Relaxed structures from a DFT study of Mn on Au's site in Au (Fm-3m)

They can include metastable forms and reference structures, such as a clean host or a free molecule. Learned potentials proposed many of the starting structures, and made any amorphous part.

A periodic cell (Au107Mn, net moment 4.8 μB), relaxed in PBEsol:
108
Lattice="0 0 12.2475 12.2475 0 0 0 12.2475 0" pbc="T T T"
Au 2.039 0.003 2.042
Au 6.15 0.003 2.009
Au 10.176 0.003 2.009
Au 4.088 2.04 2.033
Au 8.163 2.016 2.009
Au 12.237 2.04 2.033
Au 2.039 4.085 2.037
Au 6.126 4.077 2.033
Au 10.2 4.077 2.034
Au 4.081 6.127 2.037
Au 8.163 6.127 2.042
Au 12.245 6.127 2.037
Au 2.039 8.169 2.037
Au 6.126 8.177 2.033
Au 10.2 8.177 2.034
Au 4.088 10.214 2.033
Au 8.163 10.238 2.009
Au 12.237 10.214 2.033
Au 4.083 0.003 4.076
Au 8.163 0.003 4.092
Au 12.243 0.003 4.076
Au 2.039 2.044 4.078
Au 6.126 2.041 4.07
Au 10.2 2.041 4.07
Au 4.083 4.084 4.077
Au 8.163 4.083 4.076
Au 12.244 4.084 4.077
Au 2.039 6.127 4.078
Au 6.122 6.127 4.078
Au 10.204 6.127 4.078
Au 4.083 8.17 4.077
Au 8.163 8.171 4.076
Au 12.243 8.17 4.077
Au 2.039 10.21 4.078
Au 6.126 10.214 4.071
Au 10.2 10.213 4.071
Au 2.039 0.003 6.12
Au 6.117 0.003 6.12
Au 10.209 0.003 6.12
Au 4.081 2.044 6.12
Au 8.163 2.049 6.12
Au 12.245 2.044 6.12
Au 2.039 4.085 6.12
Au 6.122 4.085 6.12
Au 10.204 4.085 6.12
Au 4.081 6.127 6.12
Au 8.163 6.127 6.12
Au 12.245 6.127 6.12
Au 2.039 8.169 6.12
Au 6.122 8.169 6.12
Au 10.204 8.169 6.12
Au 4.081 10.21 6.12
Au 8.163 10.205 6.12
Au 12.245 10.21 6.12
Au 8.163 0.003 8.148
Au 4.083 0.003 8.164
Au 12.242 0.003 8.164
Au 2.039 2.044 8.162
Au 6.126 2.04 8.17
Au 10.2 2.041 8.17
Au 4.082 4.084 8.163
Au 8.163 4.083 8.164
Au 12.243 4.084 8.163
Au 2.039 6.127 8.162
Au 6.122 6.127 8.162
Au 10.204 6.127 8.162
Au 4.082 8.17 8.163
Au 8.163 8.171 8.164
Au 12.243 8.17 8.163
Au 2.039 10.21 8.162
Au 6.126 10.214 8.17
Au 10.2 10.213 8.17
Au 2.039 0.003 10.198
Au 6.15 0.003 10.231
Au 10.176 0.003 10.231
Au 4.088 2.04 10.207
Au 8.163 2.016 10.231
Au 12.237 2.04 10.207
Au 2.039 4.085 10.203
Au 6.125 4.078 10.207
Au 10.2 4.078 10.207
Au 4.081 6.127 10.203
Au 8.163 6.127 10.198
Au 12.245 6.127 10.203
Au 2.039 8.169 10.203
Au 6.125 8.177 10.207
Au 10.2 8.177 10.207
Au 4.088 10.214 10.207
Au 8.163 10.238 10.231
Au 12.237 10.214 10.207
Au 0.01 0.003 12.244
Au 4.067 0.003 12.244
Mn 8.163 0.003 12.243
Au 2.039 2.049 12.244
Au 6.15 2.016 12.244
Au 10.176 2.017 12.244
Au 4.083 4.083 12.244
Au 8.163 4.099 12.244
Au 12.242 4.083 12.244
Au 2.039 6.127 12.244
Au 6.117 6.127 12.244
Au 10.209 6.127 12.244
Au 4.083 8.171 12.244
Au 8.163 8.155 12.244
Au 12.242 8.171 12.244
Au 2.039 10.205 12.244
Au 6.15 10.238 12.244
Au 10.175 10.238 12.244

A periodic cell (Au107Mn, net moment 4.4 μB), relaxed in PBEsol:
108
Lattice="0 0 12.2475 12.2475 0 0 0 12.2475 0" pbc="T T T"
Au 0.008 0 0
Au 4.075 0 0
Mn 8.165 0 0
Au 2.041 2.044 0
Au 6.15 2.015 0
Au 10.18 2.015 0
Au 4.086 4.079 0
Au 8.165 4.09 0
Au 12.244 4.079 0
Au 2.041 6.124 0
Au 6.121 6.124 0
Au 10.209 6.124 0
Au 4.086 8.168 0
Au 8.165 8.157 0
Au 12.244 8.168 0
Au 2.041 10.204 0
Au 6.15 10.232 0
Au 10.18 10.232 0
Au 2.041 0 2.044
Au 6.15 0 2.015
Au 10.18 0 2.015
Au 4.089 2.038 2.038
Au 8.165 2.015 2.015
Au 12.241 2.038 2.038
Au 2.041 4.081 2.04
Au 6.127 4.076 2.038
Au 10.203 4.076 2.038
Au -0.001 6.124 2.04
Au 4.084 6.124 2.04
Au 8.165 6.124 2.044
Au 2.041 8.166 2.04
Au 6.127 8.171 2.038
Au 10.203 8.171 2.038
Au 4.089 10.209 2.038
Au 8.165 10.232 2.015
Au 12.241 10.209 2.038
Au 4.086 0 4.079
Au 8.165 0 4.09
Au 12.244 0 4.079
Au 2.041 2.04 4.081
Au 6.127 2.038 4.076
Au 10.203 2.038 4.076
Au -0.001 4.081 4.081
Au 4.084 4.081 4.081
Au 8.165 4.079 4.079
Au 2.041 6.124 4.082
Au 6.125 6.124 4.081
Au 10.205 6.124 4.081
Au -0.001 8.166 4.081
Au 4.084 8.166 4.081
Au 8.165 8.168 4.079
Au 2.041 10.207 4.081
Au 6.127 10.209 4.076
Au 10.203 10.209 4.076
Au 2.041 0 6.124
Au 6.121 0 6.124
Au 10.209 0 6.124
Au -0.001 2.04 6.124
Au 4.084 2.04 6.124
Au 8.165 2.044 6.124
Au 2.041 4.082 6.124
Au 6.125 4.081 6.124
Au 10.205 4.081 6.124
Au -0.001 6.124 6.124
Au 4.083 6.124 6.124
Au 8.165 6.124 6.124
Au 2.041 8.166 6.124
Au 6.125 8.166 6.124
Au 10.205 8.166 6.124
Au -0.001 10.207 6.124
Au 4.084 10.207 6.124
Au 8.165 10.204 6.124
Au 4.086 0 8.168
Au 8.165 0 8.157
Au 12.244 0 8.168
Au 2.041 2.04 8.166
Au 6.127 2.038 8.171
Au 10.203 2.038 8.171
Au -0.001 4.081 8.166
Au 4.084 4.081 8.166
Au 8.165 4.079 8.168
Au 2.041 6.124 8.166
Au 6.125 6.124 8.166
Au 10.205 6.124 8.166
Au -0.001 8.166 8.166
Au 4.084 8.166 8.166
Au 8.165 8.168 8.168
Au 2.041 10.207 8.166
Au 6.127 10.209 8.171
Au 10.203 10.209 8.171
Au 2.041 0 10.204
Au 6.15 0 10.232
Au 10.18 0 10.232
Au 4.089 2.038 10.209
Au 8.165 2.015 10.232
Au 12.241 2.038 10.209
Au 2.041 4.081 10.207
Au 6.127 4.076 10.209
Au 10.203 4.076 10.209
Au -0.001 6.124 10.207
Au 4.084 6.124 10.207
Au 8.165 6.124 10.204
Au 2.041 8.166 10.207
Au 6.127 8.171 10.209
Au 10.203 8.171 10.209
Au 4.089 10.209 10.209
Au 8.165 10.232 10.232
Au 12.241 10.209 10.209

A periodic cell (Au107Mn, net moment 4.5 μB), relaxed in r2SCAN:
108
Lattice="0 0 12.3729 12.3729 0 0 0 12.3729 0" pbc="T T T"
Au 0.008 0 0
Au 4.116 0 0
Mn 8.249 0 0
Au 6.213 2.036 0
Au 10.284 2.036 0
Au 2.062 2.065 0
Au 4.127 4.121 0
Au 8.249 4.132 0
Au 12.37 4.121 0
Au 2.062 6.186 0
Au 6.184 6.186 0
Au 10.313 6.186 0
Au 8.249 8.241 0
Au 4.127 8.252 0
Au 12.37 8.252 0
Au 2.062 10.308 0
Au 6.213 10.337 0
Au 10.284 10.337 0
Au 6.213 0 2.036
Au 10.284 0 2.036
Au 8.249 2.036 2.036
Au 8.249 10.337 2.036
Au 2.062 0 2.065
Au 4.13 2.06 2.06
Au 12.367 2.06 2.06
Au 2.062 4.123 2.061
Au 6.189 4.118 2.06
Au 10.308 4.118 2.06
Au -0.001 6.186 2.061
Au 4.125 6.186 2.061
Au 8.249 6.186 2.065
Au 2.062 8.25 2.061
Au 6.189 8.255 2.06
Au 10.308 8.255 2.06
Au 4.13 10.313 2.06
Au 12.367 10.313 2.06
Au 4.127 0 4.121
Au 8.249 0 4.132
Au 12.37 0 4.121
Au 2.062 2.061 4.123
Au 6.189 2.06 4.118
Au 10.308 2.06 4.118
Au -0.001 4.123 4.123
Au 4.125 4.123 4.123
Au 8.249 4.121 4.121
Au 2.062 6.186 4.123
Au 6.187 6.186 4.123
Au 10.31 6.186 4.123
Au -0.001 8.25 4.123
Au 4.125 8.25 4.123
Au 8.249 8.252 4.121
Au 2.062 10.311 4.123
Au 6.189 10.313 4.118
Au 10.308 10.313 4.118
Au 2.062 0 6.186
Au 6.184 0 6.186
Au 10.313 0 6.186
Au -0.001 2.061 6.186
Au 4.125 2.061 6.186
Au 8.249 2.065 6.186
Au 2.062 4.123 6.186
Au 6.187 4.123 6.186
Au 10.31 4.123 6.186
Au -0.001 6.186 6.186
Au 4.125 6.186 6.186
Au 8.249 6.186 6.186
Au 2.062 8.249 6.186
Au 6.187 8.25 6.186
Au 10.31 8.25 6.186
Au -0.001 10.311 6.186
Au 4.125 10.311 6.186
Au 8.249 10.308 6.186
Au 8.249 0 8.241
Au 2.062 2.061 8.25
Au -0.001 4.123 8.25
Au 4.125 4.123 8.25
Au 2.062 6.186 8.249
Au 6.187 6.186 8.25
Au 10.31 6.186 8.25
Au -0.001 8.25 8.25
Au 4.125 8.25 8.25
Au 2.062 10.311 8.25
Au 4.127 0 8.252
Au 12.37 0 8.252
Au 6.189 2.06 8.255
Au 10.308 2.06 8.255
Au 8.249 4.121 8.252
Au 8.249 8.252 8.252
Au 6.189 10.313 8.255
Au 10.308 10.313 8.255
Au 2.062 0 10.308
Au 6.213 0 10.337
Au 10.284 0 10.337
Au 8.249 2.036 10.337
Au 4.13 2.06 10.313
Au 12.367 2.06 10.313
Au 2.062 4.123 10.311
Au 6.189 4.118 10.313
Au 10.308 4.118 10.313
Au -0.001 6.186 10.311
Au 4.125 6.186 10.311
Au 8.249 6.186 10.308
Au 2.062 8.25 10.311
Au 6.189 8.255 10.313
Au 10.308 8.255 10.313
Au 4.13 10.313 10.313
Au 8.249 10.337 10.337
Au 12.367 10.313 10.313

A periodic cell (Au107Mn, net moment 4.4 μB), relaxed in RPBE:
108
Lattice="0 0 12.5939 12.5939 0 0 0 12.5939 0" pbc="T T T"
Au 0.008 0 0
Au 4.19 0 0
Mn 8.396 0 0
Au 2.099 2.102 0
Au 6.326 2.07 0
Au 10.466 2.07 0
Au 4.201 4.195 0
Au 8.396 4.206 0
Au 12.591 4.195 0
Au 2.099 6.297 0
Au 6.294 6.297 0
Au 10.498 6.297 0
Au 4.201 8.399 0
Au 8.396 8.388 0
Au 12.591 8.399 0
Au 2.099 10.492 0
Au 6.326 10.524 0
Au 10.466 10.524 0
Au 2.099 0 2.102
Au 6.326 0 2.07
Au 10.466 0 2.07
Au 4.204 2.096 2.096
Au 8.396 2.07 2.07
Au 12.588 2.096 2.096
Au 2.099 4.197 2.098
Au 6.3 4.192 2.096
Au 10.492 4.192 2.096
Au -0.001 6.297 2.098
Au 4.199 6.297 2.098
Au 8.396 6.297 2.102
Au 2.099 8.397 2.098
Au 6.3 8.402 2.096
Au 10.492 8.402 2.096
Au 4.204 10.498 2.096
Au 8.396 10.524 2.07
Au 12.588 10.498 2.096
Au 4.201 0 4.195
Au 8.396 0 4.206
Au 12.591 0 4.195
Au 2.099 2.098 4.197
Au 6.3 2.096 4.192
Au 10.492 2.096 4.192
Au -0.001 4.197 4.197
Au 4.199 4.197 4.197
Au 8.396 4.195 4.195
Au 2.099 6.297 4.197
Au 6.298 6.297 4.197
Au 10.494 6.297 4.197
Au -0.001 8.397 4.197
Au 4.199 8.397 4.197
Au 8.396 8.399 4.195
Au 2.099 10.496 4.197
Au 6.3 10.498 4.192
Au 10.492 10.498 4.192
Au 2.099 0 6.297
Au 6.294 0 6.297
Au 10.498 0 6.297
Au -0.001 2.098 6.297
Au 4.199 2.098 6.297
Au 8.396 2.102 6.297
Au 2.099 4.197 6.297
Au 6.298 4.197 6.297
Au 10.494 4.197 6.297
Au -0.001 6.297 6.297
Au 4.199 6.297 6.297
Au 8.396 6.297 6.297
Au 2.099 8.397 6.297
Au 6.298 8.397 6.297
Au 10.494 8.397 6.297
Au -0.001 10.496 6.297
Au 4.199 10.496 6.297
Au 8.396 10.492 6.297
Au 4.201 0 8.399
Au 8.396 0 8.388
Au 12.591 0 8.399
Au 2.099 2.098 8.397
Au 6.3 2.096 8.402
Au 10.492 2.096 8.402
Au -0.001 4.197 8.397
Au 4.199 4.197 8.397
Au 8.396 4.195 8.399
Au 2.099 6.297 8.397
Au 6.298 6.297 8.397
Au 10.494 6.297 8.397
Au -0.001 8.397 8.397
Au 4.199 8.397 8.397
Au 8.396 8.399 8.399
Au 2.099 10.496 8.397
Au 6.3 10.498 8.402
Au 10.492 10.498 8.402
Au 2.099 0 10.492
Au 6.326 0 10.524
Au 10.466 0 10.524
Au 4.204 2.096 10.498
Au 8.396 2.07 10.524
Au 12.588 2.096 10.498
Au 2.099 4.197 10.496
Au 6.3 4.192 10.498
Au 10.492 4.192 10.498
Au -0.001 6.297 10.496
Au 4.199 6.297 10.496
Au 8.396 6.297 10.492
Au 2.099 8.397 10.496
Au 6.3 8.402 10.498
Au 10.492 8.402 10.498
Au 4.204 10.498 10.498
Au 8.396 10.524 10.524
Au 12.588 10.498 10.498
